Relaxed structures from a DFT study of S at the coincidence interface of Rh(111) with Ta-terminated WC-type TaN(0001)

They can include metastable forms and reference structures, such as a clean host or a free molecule. Learned potentials proposed many of the starting structures, and made any amorphous part.

A periodic cell (N39Rh95STa52), relaxed in r2SCAN with the first 42 atoms held:
187
Lattice="10.7495 0 0 -5.3747 9.3093 0 -5.3747 3.1031 24.1894" pbc="T T T"
Rh 2.995 0.157 0.047
Rh 0.379 0.377 0.047
Rh -3.879 7.311 0.047
N 0.799 2.875 20.367
N 3.673 3.554 20.371
N -4.192 4.278 20.402
N -1.276 5.026 20.371
N 1.623 5.718 20.35
N -6.252 6.426 20.367
N -3.349 7.147 20.393
N -0.427 7.853 20.367
N 2.473 8.575 20.371
N -5.403 9.31 20.393
N -2.502 10.007 20.393
N 0.404 10.711 20.402
N -7.465 11.475 20.402
Ta 0.372 4.586 21.834
Ta 3.23 5.201 21.834
Ta 1.268 7.368 21.834
Ta -3.751 8.821 21.839
Ta 5.277 3.033 21.867
Ta -2.529 3.896 21.867
Ta -4.65 5.93 21.858
Ta -1.665 6.715 21.858
Ta -6.618 8.068 21.858
Ta -0.798 9.489 21.858
Ta -8.628 10.225 21.867
Ta -5.806 11.045 21.858
Ta -2.97 11.681 21.858
Rh 0.361 3.271 24.041
Rh 3.103 3.512 24.026
Rh -1.027 5.54 24.026
Rh 1.623 5.718 23.971
Rh -6.376 5.848 24.041
Rh 0.135 8.035 24.041
Rh -7.955 8.103 24.026
Rh -5.049 8.054 24.039
Rh -2.438 8.081 24.039
Rh -3.767 10.329 24.039
Rh -3.614 5.725 24.094
Rh -6.501 10.251 24.094
Rh -1.139 10.488 24.094
Rh 5.704 1.811 2.134
Rh 8.37 1.871 2.132
Rh 4.33 4.115 2.136
Rh 6.987 4.146 2.137
Rh -1.078 4.186 2.137
Rh 1.66 4.159 2.126
Rh 0.291 6.48 2.127
Rh 2.983 6.496 2.126
Rh 1.684 8.833 2.132
Rh 3.024 1.792 2.17
Rh 0.311 1.893 2.178
Rh -2.445 6.479 2.172
Rh 5.623 6.464 2.181
Rh -3.732 8.816 2.244
Rh -1.001 8.782 2.178
Rh 4.351 8.867 2.17
Rh 4.355 1.046 4.35
Rh -1.025 1.07 4.343
Rh 7.044 1.05 4.322
Rh -2.375 3.398 4.327
Rh 0.316 3.402 4.347
Rh 2.998 3.381 4.341
Rh 5.68 3.373 4.333
Rh -1.03 5.717 4.344
Rh 1.654 5.705 4.324
Rh 4.321 5.697 4.341
Rh 0.326 8.024 4.337
Rh 3 8.028 4.335
Rh 1.661 1.067 4.374
Rh -3.737 5.705 4.352
Rh -5.076 8.03 4.375
Rh -2.37 8.03 4.377
Rh -1.015 2.602 6.506
Rh 1.667 2.623 6.541
Rh 4.358 2.614 6.549
Rh 7.048 2.6 6.501
Rh -2.342 4.935 6.521
Rh 5.705 4.925 6.528
Rh 1.662 7.247 6.549
Rh 4.345 7.231 6.543
Rh -3.701 7.254 6.539
Rh -1.001 7.269 6.548
Rh -5.058 9.579 6.53
Rh -2.365 9.604 6.54
Rh 0.324 9.597 6.511
Rh 3.005 9.56 6.498
Rh 0.337 4.934 6.552
Rh 3.009 4.931 6.556
Rh -2.304 1.783 8.645
Rh 0.332 1.788 8.725
Rh 2.998 1.847 8.727
Rh 5.729 1.876 8.745
Rh -0.987 4.113 8.723
Rh -3.626 4.157 8.693
Rh 4.38 4.192 8.736
Rh -4.997 6.474 8.735
Rh -2.328 6.502 8.715
Rh -3.703 8.81 8.715
Rh -1.056 8.847 8.718
Rh 1.646 8.803 8.691
Rh 4.371 8.767 8.704
Rh 1.683 4.151 8.77
Rh 0.314 6.455 8.759
Rh 3.008 6.491 8.765
S 1.25 10.002 10.668
Rh -2.327 3.189 10.857
Rh 5.777 3.573 10.899
Rh -6.397 10.252 10.908
Rh 0.429 3.278 11.046
Rh -3.548 5.697 10.973
Rh 4.349 5.854 11.036
Rh -5.014 8.006 11.013
Rh 0.142 7.951 11.038
Rh -2.392 8.074 11
Rh 2.823 8.1 11.043
Rh -3.706 10.341 11.006
Rh -1.004 10.526 11.015
Rh 3.124 3.523 11.053
Rh -0.981 5.492 11.057
Rh 1.644 5.708 11.124
Ta 2.097 10.257 13.045
Ta -0.472 1.739 13.203
Ta 2.363 2.377 13.215
Ta 5.218 3.048 13.225
Ta -2.552 3.902 13.198
Ta 0.353 4.586 13.25
Ta -4.662 5.923 13.2
Ta -1.686 6.722 13.205
Ta 1.263 7.375 13.247
Ta 4.12 8.082 13.207
Ta -3.77 8.821 13.21
Ta 3.218 5.202 13.253
Ta -0.88 9.491 13.25
N -2.13 2.158 14.63
N 0.774 2.877 14.704
N 3.646 3.561 14.713
N -4.215 4.285 14.669
N -1.298 5.025 14.697
N 1.606 5.727 14.725
N 4.484 6.435 14.696
N -3.367 7.15 14.664
N -0.446 7.856 14.704
N 2.456 8.607 14.655
N -5.423 9.32 14.665
N -2.53 10.012 14.682
N 0.36 10.718 14.659
Ta 2.43 2.375 16.102
Ta 5.325 3.087 16.095
Ta -2.54 3.815 16.084
Ta 0.36 4.533 16.109
Ta 3.259 5.243 16.111
Ta -4.603 5.959 16.091
Ta -1.706 6.675 16.095
Ta 1.2 7.399 16.103
Ta -6.659 8.12 16.087
Ta -3.77 8.825 16.09
Ta -0.866 9.535 16.1
Ta 2.024 10.264 16.055
Ta -5.839 10.982 16.086
N 0.781 2.855 17.534
N 3.681 3.562 17.538
N -4.182 4.285 17.533
N -1.295 5.007 17.532
N 1.611 5.723 17.536
N -6.242 6.44 17.532
N -3.356 7.152 17.53
N -0.454 7.868 17.534
N 2.446 8.6 17.522
N -5.416 9.309 17.529
N -2.521 10.012 17.535
N 0.382 10.729 17.528
N -7.49 11.454 17.522
Ta 5.338 3.084 18.978
Ta -2.526 3.814 18.975
Ta 0.372 4.53 18.965
Ta 3.269 5.238 18.965
Ta -4.593 5.955 18.972
Ta -1.696 6.675 18.97
Ta 1.21 7.393 18.962
Ta -6.648 8.113 18.967
Ta -3.758 8.822 18.972
Ta -0.856 9.533 18.973
Ta -8.711 10.259 18.969
Ta -5.825 10.98 18.97
Ta -2.929 11.681 18.973

A slab (N39Rh96STa52, net moment 2.4 μB), relaxed in r2SCAN with the first 42 atoms held:
188
Lattice="10.7495 0 0 -5.3747 9.3093 0 0 0 34.85" pbc="T T F"
N 0.803 2.876 13.643
N 3.677 3.555 13.647
N -1.272 5.027 13.647
N 1.627 5.719 13.626
N 4.501 6.427 13.643
N -0.423 7.855 13.643
N 2.477 8.576 13.647
N 10.725 0.002 13.669
N 2.876 0.699 13.669
N 5.783 1.403 13.678
N 8.663 2.167 13.678
N 6.561 4.279 13.678
N -3.345 7.148 13.669
Ta 4.581 0.181 15.133
Ta 7.5 0.917 15.143
Ta -0.427 1.738 15.133
Ta 2.408 2.373 15.134
Ta 5.281 3.034 15.143
Ta 8.224 3.897 15.143
Ta 0.376 4.587 15.11
Ta 3.234 5.202 15.11
Ta 6.103 5.931 15.133
Ta -1.661 6.716 15.134
Ta 1.272 7.369 15.11
Ta 4.135 8.069 15.134
Ta -3.747 8.822 15.115
Rh 1.627 5.719 17.247
Rh 1.612 1.021 17.314
Rh 0.365 3.272 17.317
Rh 3.107 3.513 17.302
Rh -1.023 5.542 17.302
Rh 4.377 5.85 17.317
Rh 0.139 8.036 17.317
Rh -2.434 8.082 17.314
Rh 2.798 8.104 17.302
Rh 5.704 8.055 17.314
Rh 9.627 0.943 17.37
Rh 4.24 1.18 17.37
Rh 7.139 5.726 17.37
Rh 6.875 1.106 17.512
Rh 8.373 3.261 17.512
Rh 5.757 3.482 17.512
S 3.695 3.567 4.769
Ta 4.533 0.198 6.51
Ta 7.422 0.949 6.512
Ta -0.441 1.654 6.512
Ta 2.415 2.335 6.481
Ta 5.403 3.08 6.483
Ta 8.25 3.803 6.512
Ta 0.353 4.532 6.506
Ta 3.265 5.296 6.478
Ta 6.197 5.984 6.51
Ta -1.681 6.674 6.504
Ta 1.215 7.402 6.507
Ta 4.102 8.112 6.51
Ta -3.758 8.818 6.511
N 3.695 3.57 7.923
N 2.863 0.696 7.972
N 5.769 1.418 7.973
N 8.657 2.139 7.979
N 0.792 2.85 7.97
N 6.599 4.288 7.973
N -1.261 5.003 7.971
N 1.621 5.728 7.965
N 4.522 6.445 7.97
N -3.34 7.145 7.973
N -0.444 7.875 7.97
N 2.455 8.587 7.976
N 5.348 9.3 7.978
Ta 4.52 0.232 9.37
Ta 7.417 0.948 9.377
Ta -0.438 1.661 9.376
Ta 2.455 2.376 9.357
Ta 5.349 3.092 9.361
Ta 8.242 3.809 9.376
Ta 0.39 4.526 9.363
Ta 3.281 5.241 9.353
Ta 6.172 5.954 9.37
Ta -1.682 6.675 9.37
Ta 1.215 7.393 9.368
Ta 4.107 8.107 9.373
Ta -3.75 8.822 9.375
N 2.869 0.706 10.81
N 5.764 1.423 10.813
N 8.656 2.143 10.816
N 0.803 2.855 10.804
N 3.696 3.566 10.795
N 6.584 4.284 10.812
N -1.271 5.005 10.805
N 1.629 5.719 10.795
N 4.52 6.433 10.804
N -3.338 7.149 10.811
N -0.441 7.869 10.805
N 2.457 8.588 10.808
N 5.349 9.302 10.814
Ta 2.456 2.374 12.243
Ta 0.385 4.53 12.235
Ta 3.279 5.237 12.232
Ta -1.685 6.675 12.247
Ta 1.219 7.391 12.236
Ta 4.111 8.109 12.248
Ta 4.528 0.225 12.25
Ta 7.422 0.949 12.258
Ta -0.438 1.67 12.252
Ta 5.347 3.086 12.253
Ta 8.236 3.815 12.257
Ta 6.167 5.954 12.25
Ta -3.748 8.822 12.252
Rh 0.279 0.28 19.591
Rh 2.969 0.304 19.591
Rh 5.607 0.268 19.64
Rh 8.294 0.281 19.634
Rh -1.007 2.583 19.639
Rh 1.672 2.639 19.599
Rh 4.337 2.674 19.633
Rh -2.36 4.903 19.634
Rh 0.318 4.923 19.601
Rh 2.98 4.984 19.6
Rh 5.671 5.007 19.64
Rh -1.059 7.228 19.601
Rh -3.728 7.273 19.591
Rh 1.596 7.259 19.601
Rh 4.281 7.299 19.599
Rh 7.006 2.619 19.703
Rh 0.309 1.831 21.801
Rh 2.984 1.848 21.802
Rh 5.653 1.847 21.829
Rh 8.356 1.834 21.829
Rh -1.036 4.151 21.812
Rh 1.65 4.169 21.798
Rh 4.33 4.197 21.811
Rh 7.016 4.18 21.829
Rh -2.398 6.492 21.802
Rh 0.28 6.487 21.798
Rh 2.972 6.514 21.798
Rh 5.667 6.522 21.801
Rh -3.741 8.827 21.791
Rh -1.076 8.817 21.802
Rh 1.607 8.822 21.811
Rh 4.314 8.83 21.802
Rh 1.641 1.069 24.011
Rh 4.319 1.063 24.01
Rh 7.009 1.066 24.012
Rh 9.708 1.069 24.009
Rh 0.302 3.397 24.006
Rh 2.983 3.399 24.004
Rh 5.666 3.401 24.012
Rh 8.36 3.397 24.012
Rh -1.05 5.722 24.004
Rh 1.637 5.725 23.997
Rh 4.32 5.732 24.006
Rh 7.008 5.732 24.01
Rh -2.397 8.049 24.011
Rh 0.289 8.045 24.006
Rh 2.978 8.053 24.004
Rh 5.667 8.056 24.011
Rh 0.294 0.295 26.193
Rh 2.979 0.293 26.193
Rh 5.666 0.293 26.187
Rh 8.356 0.295 26.186
Rh -1.05 2.622 26.186
Rh 1.639 2.621 26.189
Rh 4.322 2.621 26.186
Rh 7.011 2.622 26.186
Rh 0.293 4.949 26.186
Rh -2.396 4.951 26.186
Rh 2.979 4.95 26.186
Rh 5.666 4.951 26.187
Rh -3.741 7.278 26.193
Rh -1.054 7.275 26.189
Rh 1.634 7.276 26.186
Rh 4.322 7.28 26.188
Rh 0.298 1.849 28.343
Rh 2.987 1.846 28.344
Rh 5.672 1.845 28.34
Rh 8.359 1.847 28.34
Rh -1.047 4.173 28.34
Rh 1.643 4.174 28.339
Rh 4.328 4.174 28.34
Rh 7.014 4.174 28.34
Rh -2.393 6.5 28.344
Rh 0.296 6.5 28.339
Rh 2.983 6.503 28.339
Rh 5.669 6.502 28.344
Rh -3.735 8.829 28.348
Rh -1.046 8.826 28.344
Rh 1.639 8.828 28.34
Rh 4.327 8.831 28.344

A slab (N39Rh96STa52, net moment 6.3 μB), relaxed in r2SCAN with the first 42 atoms held:
188
Lattice="10.7495 0 0 -5.3747 9.3093 0 0 0 34.85" pbc="T T F"
N 0.803 2.876 13.643
N 3.677 3.555 13.647
N -1.272 5.027 13.647
N 1.627 5.719 13.626
N 4.501 6.427 13.643
N -0.423 7.855 13.643
N 2.477 8.576 13.647
N 10.725 0.002 13.669
N 2.876 0.699 13.669
N 5.783 1.403 13.678
N 8.663 2.167 13.678
N 6.561 4.279 13.678
N -3.345 7.148 13.669
Ta 4.581 0.181 15.133
Ta 7.5 0.917 15.143
Ta -0.427 1.738 15.133
Ta 2.408 2.373 15.134
Ta 5.281 3.034 15.143
Ta 8.224 3.897 15.143
Ta 0.376 4.587 15.11
Ta 3.234 5.202 15.11
Ta 6.103 5.931 15.133
Ta -1.661 6.716 15.134
Ta 1.272 7.369 15.11
Ta 4.135 8.069 15.134
Ta -3.747 8.822 15.115
Rh 1.627 5.719 17.247
Rh 1.612 1.021 17.314
Rh 0.365 3.272 17.317
Rh 3.107 3.513 17.302
Rh -1.023 5.542 17.302
Rh 4.377 5.85 17.317
Rh 0.139 8.036 17.317
Rh -2.434 8.082 17.314
Rh 2.798 8.104 17.302
Rh 5.704 8.055 17.314
Rh 9.627 0.943 17.37
Rh 4.24 1.18 17.37
Rh 7.139 5.726 17.37
Rh 6.875 1.106 17.512
Rh 8.373 3.261 17.512
Rh 5.757 3.482 17.512
S 4.934 4.762 4.691
Ta 4.526 0.231 6.507
Ta 7.409 0.949 6.515
Ta -0.44 1.661 6.515
Ta 2.421 2.343 6.516
Ta 5.353 3.08 6.468
Ta 8.287 3.797 6.519
Ta 0.392 4.53 6.51
Ta 3.268 5.247 6.464
Ta 6.186 5.966 6.468
Ta -1.685 6.677 6.506
Ta 1.212 7.387 6.504
Ta 4.095 8.152 6.516
Ta -3.747 8.815 6.514
N 3.697 3.571 7.943
N 6.586 4.288 7.947
N 4.521 6.433 7.944
N 2.864 0.703 7.975
N 5.766 1.404 7.971
N 8.658 2.142 7.979
N 0.801 2.851 7.976
N -1.265 5.002 7.974
N 1.609 5.726 7.964
N -3.322 7.163 7.97
N -0.441 7.868 7.968
N 2.455 8.589 7.974
N 5.346 9.301 7.978
Ta 3.279 5.242 9.349
Ta 4.522 0.227 9.373
Ta 7.417 0.946 9.377
Ta -0.44 1.663 9.379
Ta 2.457 2.377 9.37
Ta 5.349 3.09 9.357
Ta 8.239 3.812 9.374
Ta 0.385 4.526 9.369
Ta 6.175 5.959 9.356
Ta -1.681 6.675 9.37
Ta 1.214 7.392 9.366
Ta 4.109 8.105 9.37
Ta -3.748 8.823 9.376
N 2.87 0.704 10.813
N 5.764 1.423 10.811
N 8.655 2.143 10.817
N 0.801 2.856 10.808
N 3.698 3.568 10.797
N 6.583 4.286 10.805
N -1.273 5.005 10.807
N 1.629 5.719 10.794
N 4.522 6.433 10.797
N -3.339 7.149 10.809
N -0.44 7.867 10.805
N 2.457 8.587 10.807
N 5.349 9.302 10.815
Ta 2.456 2.374 12.246
Ta 0.384 4.53 12.237
Ta 3.279 5.237 12.231
Ta 6.167 5.954 12.246
Ta -1.685 6.675 12.247
Ta 1.219 7.39 12.236
Ta 4.111 8.109 12.246
Ta 4.528 0.224 12.251
Ta 7.422 0.949 12.258
Ta -0.439 1.67 12.253
Ta 5.347 3.087 12.252
Ta 8.235 3.815 12.256
Ta -3.748 8.822 12.252
Rh 0.279 0.279 19.592
Rh 2.968 0.303 19.591
Rh 5.606 0.268 19.641
Rh 8.293 0.28 19.634
Rh -1.008 2.582 19.64
Rh 1.671 2.638 19.599
Rh 4.336 2.673 19.633
Rh -2.362 4.902 19.634
Rh 0.317 4.922 19.601
Rh 2.979 4.983 19.601
Rh 5.67 5.006 19.64
Rh -1.059 7.227 19.601
Rh -3.729 7.272 19.592
Rh 1.595 7.258 19.601
Rh 4.28 7.298 19.6
Rh 7.005 2.618 19.703
Rh 0.307 1.829 21.802
Rh 2.983 1.846 21.803
Rh 5.652 1.845 21.83
Rh 8.354 1.832 21.829
Rh -1.037 4.15 21.812
Rh 1.648 4.167 21.799
Rh 4.329 4.195 21.812
Rh 7.015 4.179 21.83
Rh -2.399 6.49 21.803
Rh 0.279 6.486 21.799
Rh 2.971 6.512 21.799
Rh 5.666 6.521 21.802
Rh -3.743 8.825 21.792
Rh -1.077 8.816 21.803
Rh 1.606 8.82 21.812
Rh 4.313 8.829 21.802
Rh 1.639 1.067 24.012
Rh 4.317 1.061 24.011
Rh 7.008 1.064 24.013
Rh 9.706 1.067 24.01
Rh 0.3 3.395 24.007
Rh 2.981 3.397 24.005
Rh 5.664 3.399 24.013
Rh 8.359 3.396 24.013
Rh -1.052 5.72 24.005
Rh 1.635 5.723 23.997
Rh 4.319 5.73 24.007
Rh 7.007 5.73 24.011
Rh -2.399 8.047 24.012
Rh 0.287 8.043 24.007
Rh 2.976 8.051 24.005
Rh 5.666 8.054 24.012
Rh 0.292 0.293 26.194
Rh 2.977 0.291 26.194
Rh 5.664 0.291 26.188
Rh 8.354 0.293 26.187
Rh -1.052 2.62 26.187
Rh 1.637 2.619 26.19
Rh 4.32 2.618 26.187
Rh 7.009 2.62 26.187
Rh -2.398 4.949 26.187
Rh 0.291 4.946 26.187
Rh 2.977 4.948 26.186
Rh 5.664 4.949 26.188
Rh -3.743 7.276 26.194
Rh -1.056 7.273 26.19
Rh 1.632 7.274 26.187
Rh 4.32 7.277 26.189
Rh 0.296 1.846 28.345
Rh 2.984 1.843 28.346
Rh 5.67 1.843 28.342
Rh 8.357 1.845 28.342
Rh -1.049 4.171 28.341
Rh 1.64 4.171 28.34
Rh 4.326 4.172 28.341
Rh 7.012 4.172 28.342
Rh -2.395 6.497 28.345
Rh 0.294 6.497 28.34
Rh 2.981 6.5 28.341
Rh 5.667 6.499 28.345
Rh -3.737 8.826 28.349
Rh -1.048 8.824 28.345
Rh 1.637 8.826 28.341
Rh 4.325 8.828 28.346

A slab (N39Rh96STa52, net moment 3.3 μB), relaxed in r2SCAN with the first 42 atoms held:
188
Lattice="10.7495 0 0 -5.3747 9.3093 0 0 0 34.85" pbc="T T F"
N 0.803 2.876 13.643
N 3.677 3.555 13.647
N -1.272 5.027 13.647
N 1.627 5.719 13.626
N 4.501 6.427 13.643
N -0.423 7.855 13.643
N 2.477 8.576 13.647
N 10.725 0.002 13.669
N 2.876 0.699 13.669
N 5.783 1.403 13.678
N 8.663 2.167 13.678
N 6.561 4.279 13.678
N -3.345 7.148 13.669
Ta 4.581 0.181 15.133
Ta 7.5 0.917 15.143
Ta -0.427 1.738 15.133
Ta 2.408 2.373 15.134
Ta 5.281 3.034 15.143
Ta 8.224 3.897 15.143
Ta 0.376 4.587 15.11
Ta 3.234 5.202 15.11
Ta 6.103 5.931 15.133
Ta -1.661 6.716 15.134
Ta 1.272 7.369 15.11
Ta 4.135 8.069 15.134
Ta -3.747 8.822 15.115
Rh 1.627 5.719 17.247
Rh 1.612 1.021 17.314
Rh 0.365 3.272 17.317
Rh 3.107 3.513 17.302
Rh -1.023 5.542 17.302
Rh 4.377 5.85 17.317
Rh 0.139 8.036 17.317
Rh -2.434 8.082 17.314
Rh 2.798 8.104 17.302
Rh 5.704 8.055 17.314
Rh 9.627 0.943 17.37
Rh 4.24 1.18 17.37
Rh 7.139 5.726 17.37
Rh 6.875 1.106 17.512
Rh 8.373 3.261 17.512
Rh 5.757 3.482 17.512
Ta 4.521 0.229 6.504
Ta 7.415 0.946 6.505
Ta -0.441 1.661 6.504
Ta 2.454 2.377 6.503
Ta 5.349 3.093 6.505
Ta 8.241 3.809 6.505
Ta 0.386 4.525 6.5
Ta 3.281 5.241 6.5
Ta 6.175 5.957 6.504
Ta -1.681 6.674 6.503
Ta 1.213 7.391 6.5
Ta 4.108 8.107 6.503
Ta -3.748 8.822 6.505
N 2.868 0.705 7.97
N 5.762 1.422 7.971
N 8.656 2.139 7.971
N 0.8 2.854 7.968
N 3.695 3.569 7.968
N 6.588 4.287 7.971
N -1.269 5.003 7.968
N 1.627 5.719 7.964
N 4.522 6.436 7.968
N -3.335 7.152 7.97
N -0.441 7.868 7.968
N 2.455 8.585 7.968
N 5.349 9.301 7.97
Ta 4.522 0.228 9.37
Ta 7.417 0.946 9.371
Ta -0.44 1.663 9.37
Ta 2.455 2.376 9.367
Ta 5.348 3.092 9.371
Ta 8.241 3.81 9.371
Ta 0.386 4.526 9.363
Ta 3.281 5.241 9.363
Ta 6.174 5.957 9.37
Ta -1.682 6.674 9.367
Ta 1.215 7.391 9.363
Ta 4.109 8.107 9.367
Ta -3.748 8.822 9.37
N 2.87 0.704 10.811
N 5.765 1.421 10.812
N 8.655 2.143 10.812
N 0.8 2.855 10.804
N 3.696 3.566 10.805
N 6.585 4.285 10.812
N -1.272 5.005 10.805
N 1.627 5.719 10.796
N 4.521 6.435 10.804
N -3.337 7.151 10.811
N -0.44 7.867 10.804
N 2.458 8.588 10.805
N 5.349 9.303 10.811
Ta -0.439 1.67 12.25
Ta 2.456 2.373 12.246
Ta 0.384 4.53 12.235
Ta 3.279 5.237 12.235
Ta -1.685 6.675 12.246
Ta 1.219 7.391 12.235
Ta 4.111 8.11 12.246
Ta 4.528 0.224 12.25
Ta 7.423 0.948 12.256
Ta 5.347 3.086 12.256
Ta 8.236 3.815 12.256
Ta 6.167 5.955 12.25
Ta -3.748 8.822 12.251
Rh 0.276 0.277 19.592
Rh 2.965 0.302 19.591
Rh 5.603 0.267 19.643
Rh 8.291 0.278 19.637
Rh -1.011 2.58 19.639
Rh 1.669 2.637 19.598
Rh 4.335 2.671 19.632
Rh -2.365 4.901 19.634
Rh 0.315 4.92 19.6
Rh 2.976 4.982 19.599
Rh 5.667 5.005 19.64
Rh -1.062 7.226 19.601
Rh -3.731 7.271 19.591
Rh 1.592 7.258 19.6
Rh 4.278 7.296 19.6
Rh 7.004 2.617 19.706
Rh 0.306 1.826 21.801
Rh 2.977 1.844 21.801
Rh 5.645 1.845 21.831
Rh 8.353 1.831 21.832
Rh -1.04 4.15 21.812
Rh 1.644 4.165 21.797
Rh 4.324 4.195 21.811
Rh 7.011 4.181 21.829
Rh -2.404 6.489 21.805
Rh 0.274 6.482 21.798
Rh 2.968 6.508 21.798
Rh 5.663 6.519 21.804
Rh -3.746 8.822 21.793
Rh -1.083 8.812 21.801
Rh 1.602 8.815 21.814
Rh 4.313 8.824 21.801
Rh 1.634 1.063 24.016
Rh 4.316 1.06 24.004
Rh 7.003 1.061 24.018
Rh 9.697 1.065 24.004
Rh 0.293 3.391 24.005
Rh 2.977 3.393 24.004
Rh 5.659 3.392 24.006
Rh 8.354 3.387 24.006
Rh -1.057 5.718 24.009
Rh 1.63 5.721 23.996
Rh 4.314 5.728 24.01
Rh 7.002 5.722 24.013
Rh -2.4 8.047 24.014
Rh 0.286 8.043 24
Rh 2.967 8.05 23.997
Rh 5.657 8.053 24.014
Rh 0.293 0.281 26.201
Rh 2.966 0.278 26.201
Rh 5.651 0.284 26.182
Rh 8.355 0.285 26.181
Rh -1.055 2.618 26.185
Rh 1.632 2.613 26.183
Rh 4.313 2.615 26.186
Rh 7.003 2.625 26.181
Rh 0.283 4.945 26.181
Rh 2.975 4.946 26.181
Rh -2.408 4.955 26.195
Rh 5.664 4.954 26.195
Rh -3.747 7.273 26.18
Rh -1.071 7.27 26.196
Rh 1.628 7.269 26.185
Rh 4.326 7.272 26.197
Rh 2.982 1.85 28.346
Rh 5.665 1.839 28.334
Rh 8.351 1.842 28.334
Rh 0.288 1.852 28.344
Rh 7.006 4.131 28.332
Rh -1.047 4.161 28.341
Rh 1.635 4.168 28.332
Rh 4.314 4.16 28.341
Rh 0.299 6.49 28.34
Rh 2.967 6.496 28.34
Rh -1.022 8.839 28.336
Rh 1.632 8.823 28.333
Rh 4.287 8.845 28.336
Rh -2.351 6.467 28.432
Rh 5.614 6.469 28.433
Rh -3.742 8.879 28.437
S -3.742 7.269 29.994
